Relaxed crystal structures

Tm2MnGe4O12 (Cmme), relaxed in r2SCAN+U:
{"group": "Cmme", "cell": {"a": 13.847, "b": 13.972, "c": 4.95}, "sites": [["Tm", "4a", 0.25, 0, 0], ["Tm", "4e", 0.25, 0.25, 0], ["Mn", "4c", 0, 0, 0], ["Ge", "16o", 0.114, 0.134, 0.4932], ["O", "8m", 0, 0.1328, 0.6602], ["O", "8n", 0.126, 0.25, 0.3267], ["O", "16o", 0.1168, 0.0509, 0.2374], ["O", "16o", 0.1976, 0.1332, 0.7535]]}

TmMn2O6 (P-31m), relaxed in r2SCAN+U:
{"group": "P-31m", "cell": {"a": 4.902, "c": 4.748}, "sites": [["Tm", "1a", 0, 0, 0], ["Mn", "2d", "1/3", "2/3", 0.5], ["O", "6k", 0.3638, 0, 0.2817]]}

MnGeO3 (C2/c), relaxed in r2SCAN+U:
{"group": "C2/c", "cell": {"a": 9.942, "b": 9.283, "c": 5.272, "beta": 101.61}, "sites": [["Mn", "4e", 0, 0.0955, 0.25], ["Mn", "4e", 0, 0.7239, 0.25], ["Ge", "8f", 0.2018, 0.4082, 0.2823], ["O", "8f", 0.1194, 0.0918, 0.6421], ["O", "8f", 0.1198, 0.2617, 0.1233], ["O", "8f", 0.1434, 0.4376, 0.5807]]}

TmMn2O5 (Pbam), relaxed in r2SCAN+U:
{"group": "Pbam", "cell": {"a": 7.151, "b": 8.415, "c": 5.668}, "sites": [["Tm", "4g", 0.1357, 0.3294, 0], ["Mn", "4e", 0, 0, 0.2534], ["Mn", "4h", 0.0858, 0.6518, 0.5], ["O", "4f", 0, 0.5, 0.2681], ["O", "4g", 0.1648, 0.0581, 0], ["O", "4h", 0.1506, 0.0703, 0.5], ["O", "8i", 0.1091, 0.7939, 0.2395]]}

TmMnO3 (Pnma), relaxed in r2SCAN:
{"group": "Pnma", "cell": {"a": 5.794, "b": 7.267, "c": 5.181}, "sites": [["Tm", "4c", 0.0879, 0.25, 0.4803], ["Mn", "4a", 0, 0, 0], ["O", "4c", 0.4573, 0.25, 0.6217], ["O", "8d", 0.1696, 0.5571, 0.6975]]}

MnGe2O6 (P42/mnm), relaxed in r2SCAN+U:
{"group": "P4_2/mnm", "cell": {"a": 4.403, "c": 8.645}, "sites": [["Mn", "2a", 0, 0, 0], ["Ge", "4e", 0, 0, 0.3334], ["O", "4f", 0.3065, 0.3065, 0], ["O", "8j", 0.3059, 0.3059, 0.3322]]}

Mn3O4 (I41/amd), relaxed in r2SCAN:
{"group": "I4_1/amd", "origin": 2, "cell": {"a": 5.745, "c": 9.429}, "sites": [["Mn", "4a", 0, 0.75, 0.125], ["Mn", "8d", 0, 0, 0.5], ["O", "16h", 0, 0.0269, 0.2569]]}
